Relaxed structures: Hg0.6875Zn0.1875Cd0.125Te/Hg0.375Cd0.625S0.3125Te0.6875 on CdTe(110)

Each layer is strained to the substrate's lattice, and an alloy is one quasirandom cell.

Bulk Hg0.6875Zn0.1875Cd0.125Te, strained in its (110) plane (2 Cd, 11 Hg, 16 Te and 3 Zn atoms), relaxed in r2SCAN+rVV10:
32
Lattice="9.232 0 0 0 13.056 0 0 0 9.0216" pbc="T T T"
Te 2.418 5.009 1.138
Te 6.808 5.045 1.14
Te 6.815 11.538 1.129
Hg 0.031 13.001 1.14
Hg 0.011 6.537 1.153
Zn 4.59 6.558 1.154
Te 2.421 11.436 1.229
Zn 4.592 13.019 1.15
Te 4.61 1.548 3.279
Cd 2.347 3.246 3.342
Hg 6.877 3.26 3.339
Te 4.503 8.173 3.281
Zn 2.347 9.782 3.331
Hg 6.877 9.767 3.337
Te 9.231 1.676 3.374
Te 0.105 8.308 3.363
Te 2.323 11.304 5.528
Te 2.322 4.882 5.636
Te 6.922 4.916 5.634
Cd 4.605 6.545 5.608
Hg 0.022 6.553 5.602
Te 6.924 11.405 5.642
Hg 0.037 13.005 5.622
Hg 4.593 13.01 5.628
Te 0.006 1.644 7.9
Hg 2.352 3.241 7.945
Hg 6.878 3.251 7.946
Te 9.23 8.206 7.899
Hg 2.355 9.787 7.934
Hg 6.875 9.774 7.946
Te 4.606 1.514 8.003
Te 4.616 8.068 7.993

A superlattice of the two layers (24 Cd, 34 Hg, 10 S, 54 Te and 6 Zn atoms), relaxed in r2SCAN:
128
Lattice="9.232 0 0 0 13.056 0 0 0 35.4144" pbc="T T T"
Zn 4.584 6.778 0.901
Te 2.467 5.1 1.073
Te 6.764 5.143 1.08
Hg 0.021 6.539 1.089
Te 6.782 11.535 1.15
Hg 0.022 12.983 1.134
Te 2.437 11.444 1.211
Zn 4.588 13.049 1.209
Te 4.496 8.212 3.186
Te 4.597 1.612 3.291
Te 9.216 1.744 3.309
Cd 2.341 3.324 3.288
Hg 6.849 3.345 3.295
Te 0.11 8.323 3.327
Zn 2.342 9.815 3.319
Hg 6.883 9.773 3.372
Cd 4.598 6.57 5.515
Te 2.308 11.354 5.496
Hg 0.033 0.025 5.565
Te 2.315 4.914 5.618
Te 6.923 4.963 5.608
Hg 0.028 6.595 5.57
Te 6.931 11.451 5.638
Hg 4.593 13.033 5.61
Te 9.23 1.691 7.87
Hg 2.34 3.289 7.95
Hg 6.865 3.287 7.915
Te 4.6 8.097 7.921
Te 9.22 8.233 7.88
Hg 2.337 9.813 7.887
Hg 6.863 9.795 7.932
Te 4.594 1.556 7.974
Te 6.798 5.09 10.125
Zn 4.587 6.612 10.124
Te 6.813 11.569 10.127
Hg 0.033 13.03 10.12
Zn 4.59 13.039 10.118
Te 2.417 5.049 10.173
Hg 0.006 6.57 10.163
Te 2.417 11.465 10.2
Te 4.6 1.569 12.241
Hg 6.855 3.28 12.311
Te 4.498 8.217 12.265
Zn 2.343 9.826 12.309
Te 9.221 1.713 12.355
Cd 2.345 3.273 12.385
Te 0.097 8.362 12.368
Hg 6.862 9.828 12.361
Te 2.32 11.36 14.493
Hg 0.045 0.022 14.626
Hg 4.591 0.012 14.615
Te 6.925 4.96 14.583
Hg 0.041 6.559 14.557
Cd 4.594 6.566 14.585
Te 2.324 4.896 14.694
Te 6.931 11.454 14.677
Hg 2.301 9.758 16.813
Te 0.04 1.69 16.933
Te 4.594 1.705 16.891
Hg 6.941 3.327 16.903
Te 0.031 8.088 16.94
Hg 6.928 9.674 16.869
Te 4.586 8.091 16.961
Hg 2.309 3.421 17.139
Cd 4.623 12.941 19.059
Hg 9.217 12.954 19.122
S 2.321 5.002 19.224
Te 6.949 4.986 19.205
Te 2.308 11.32 19.174
Te 6.923 11.304 19.167
Hg 0.169 6.516 19.306
Hg 4.502 6.49 19.346
Hg 2.317 3.323 21.225
Te 4.57 1.593 21.298
S 0.056 8.194 21.325
Cd 6.944 9.418 21.309
Te 0.062 1.596 21.384
Cd 6.926 3.148 21.353
S 4.581 8.198 21.386
Cd 2.312 9.577 21.433
Hg 9.214 6.569 23.396
Te 6.859 5.029 23.467
Te 2.353 5.051 23.472
Cd 4.607 6.786 23.537
S 2.358 11.25 23.467
Te 6.916 11.303 23.453
Cd 0.215 12.738 23.515
Cd 4.446 12.807 23.456
Te 0.057 1.626 25.632
Te 4.577 1.612 25.643
Cd 2.502 9.719 25.556
Cd 6.926 3.23 25.652
S 4.556 8.15 25.72
Te 0.036 8.248 25.662
Cd 6.707 9.557 25.666
Hg 2.322 3.382 25.771
S 2.337 5.042 27.83
Hg 9.209 12.895 27.822
Te 6.941 5.022 27.869
Hg 4.508 6.535 27.942
Hg 0.186 6.56 27.913
Te 2.338 11.297 27.895
Te 6.883 11.275 27.887
Cd 4.619 12.971 27.895
Hg 2.289 3.366 29.829
Te 0.055 1.604 30.045
Cd 6.933 3.204 30.045
S 0.057 8.17 30.003
S 4.578 8.19 30.033
Cd 6.955 9.39 30.016
Te 4.561 1.655 30.087
Cd 2.298 9.559 30.145
Te 2.348 5.047 32.114
Hg 9.227 6.597 32.109
Te 6.903 11.297 32.13
Te 6.873 5.034 32.2
Cd 4.612 6.767 32.182
S 2.347 11.242 32.174
Cd 0.194 12.736 32.186
Cd 4.441 12.784 32.175
Te 0.018 1.624 34.283
Hg 2.355 3.247 34.329
Te 0.004 8.348 34.325
Cd 2.489 9.778 34.32
Te 4.593 1.481 34.437
Cd 6.871 3.22 34.387
S 4.577 8.174 34.402
Cd 6.702 9.679 34.436
